Relaxed point defects in Sr2PtZn3 (Cm)

Each is one defect in a periodic cell, named by the atoms that it adds and removes. Nearby atoms may have rearranged, and its site needn't be the most stable one. Unless it was free, the lattice is the bulk crystal's, which may come from another functional.

One Sr vacancy (Pt8Sr15Zn24), relaxed in r2SCAN:
47
Lattice="-5.3829 -8.4972 5.0706 -1.2648 0 -11.2176 2.5296 -16.9944 22.4351" pbc="T T T"
Sr -2.133 -2.141 -9.405
Zn -3.331 -4.217 -6.792
Zn -1.824 -2.249 -6.194
Zn -4.301 -6.276 -5.143
Sr -1.529 -4.746 -4.038
Sr -4.58 -8.463 -2.522
Zn -2.566 -6.298 -0.978
Zn -1.234 -8.417 -0.48
Zn -1.131 -4.284 -0.543
Pt -4.968 -10.66 0.017
Zn -3.592 -8.499 0.577
Sr -0.9 -10.556 1.871
Sr -0.886 -6.345 1.927
Sr -4.454 -10.646 3.252
Zn -1.931 -12.663 4.428
Zn -1.742 -8.234 5.083
Zn -0.498 -10.382 5.188
Pt -4.278 -8.476 5.578
Pt -4.22 -12.779 5.722
Zn -2.912 -10.627 6.092
Zn -2.857 -14.886 6.345
Zn 0.512 -8.327 6.775
Sr -0.301 -12.725 7.276
Sr -3.563 -16.952 8.986
Sr -3.597 -12.791 8.993
Zn -1.137 -14.857 9.84
Zn -1.317 -10.585 10.331
Zn 0.051 -17.039 10.556
Zn 0.019 -12.695 10.59
Pt -3.588 -19.093 11.312
Pt -3.153 -14.943 11.47
Zn -2.064 -17.154 12.006
Zn -2.229 -12.647 11.96
Sr 0.283 -14.882 12.917
Sr -3.283 -19.006 14.484
Sr -3.071 -14.923 14.602
Zn -0.72 -17.076 15.644
Zn 0.658 -14.899 16.145
Pt -3.084 -21.175 16.829
Pt -3.016 -16.967 16.965
Zn -1.646 -19.1 17.405
Sr 0.969 -17.042 18.468
Sr -2.475 -21.188 20.084
Zn 0.001 -19.204 21.345
Pt -2.428 -23.364 22.368
Zn -0.992 -21.243 23.01
Sr -1.907 -23.362 25.622

One Pt vacancy (Pt7Sr16Zn24), relaxed in r2SCAN:
47
Lattice="-5.3829 -8.4972 5.0706 -1.2648 0 -11.2176 2.5296 -16.9944 22.4351" pbc="T T T"
Sr -2.231 -2.11 -9.519
Zn -3.194 -4.276 -6.766
Zn -1.832 -2.133 -6.251
Zn -4.093 -6.385 -5
Sr -1.533 -4.247 -3.859
Sr -4.92 -8.497 -2.292
Zn -2.542 -6.383 -1.109
Zn -1.163 -4.268 -0.578
Zn -1.13 -8.497 -0.521
Pt -4.894 -10.613 0.034
Zn -3.494 -8.497 0.635
Sr -0.91 -10.62 1.805
Sr -0.91 -6.374 1.805
Sr -4.378 -10.574 3.286
Zn -1.929 -12.719 4.451
Zn -2.06 -8.497 4.709
Zn -0.52 -10.587 5.049
Zn -0.52 -6.408 5.049
Pt -4.249 -12.666 5.668
Zn -2.888 -14.831 6.227
Zn -2.828 -10.61 6.217
Sr -0.268 -12.748 7.359
Sr -0.236 -8.497 7.432
Sr -3.648 -16.994 8.93
Sr -3.723 -12.71 8.88
Zn -1.316 -14.781 10.015
Zn -1.277 -10.611 10.108
Zn -0.198 -16.994 10.451
Zn 0.102 -12.726 10.64
Pt -3.598 -19.131 11.282
Pt -3.598 -14.858 11.282
Zn -2.239 -12.726 11.836
Zn -2.293 -16.994 11.955
Sr 0.298 -14.885 12.916
Sr -3.055 -19.139 14.539
Sr -3.055 -14.849 14.539
Zn -0.657 -16.994 15.563
Zn 0.698 -14.861 16.184
Pt -2.985 -21.323 16.885
Pt -2.933 -16.994 16.915
Zn -1.624 -19.158 17.444
Sr 0.946 -16.994 18.489
Sr -2.458 -21.279 20.098
Zn -0.051 -19.208 21.232
Pt -2.364 -23.376 22.469
Zn -0.974 -21.263 23.054
Sr -1.848 -23.415 25.721

One Zn vacancy (Pt8Sr16Zn23), relaxed in r2SCAN:
47
Lattice="-5.3829 -8.4972 5.0706 -1.2648 0 -11.2176 2.5296 -16.9944 22.4351" pbc="T T T"
Sr -2.196 -2.156 -9.512
Zn -3.173 -4.342 -6.715
Zn -1.846 -2.191 -6.222
Zn -4.123 -6.404 -5.048
Sr -1.511 -4.318 -3.805
Sr -5.036 -8.497 -2.398
Zn -2.583 -6.433 -1.093
Zn -1.163 -4.357 -0.565
Pt -4.91 -10.614 0.025
Zn -3.497 -8.497 0.473
Sr -0.815 -10.448 1.717
Sr -0.815 -6.547 1.717
Sr -4.341 -10.606 3.236
Zn -1.908 -12.653 4.502
Zn -1.926 -8.497 4.464
Zn -0.481 -10.557 5.07
Zn -0.481 -6.437 5.07
Pt -4.295 -8.497 5.59
Pt -4.262 -12.718 5.659
Zn -2.859 -10.591 6.17
Zn -2.796 -14.693 6.375
Sr -0.246 -12.677 7.412
Sr -0.263 -8.497 7.498
Sr -3.736 -12.738 8.928
Sr -3.566 -16.994 9.063
Zn -1.273 -14.784 10.055
Zn -1.318 -10.561 10.125
Zn 0.007 -16.994 10.574
Zn 0.102 -12.637 10.653
Pt -3.558 -19.106 11.371
Pt -3.558 -14.883 11.371
Zn -2.237 -12.728 11.86
Zn -2.215 -16.994 12.038
Sr 0.334 -14.838 12.923
Sr -2.98 -19.074 14.651
Sr -2.98 -14.915 14.651
Zn -0.5 -16.994 15.456
Zn 0.684 -14.803 16.213
Pt -2.997 -21.27 16.877
Pt -2.453 -16.994 17.161
Zn -1.531 -19.296 17.592
Sr 0.914 -16.994 18.501
Sr -2.471 -21.25 20.145
Zn -0.009 -19.205 21.272
Pt -2.381 -23.375 22.46
Zn -0.972 -21.261 23.077
Sr -1.811 -23.383 25.671
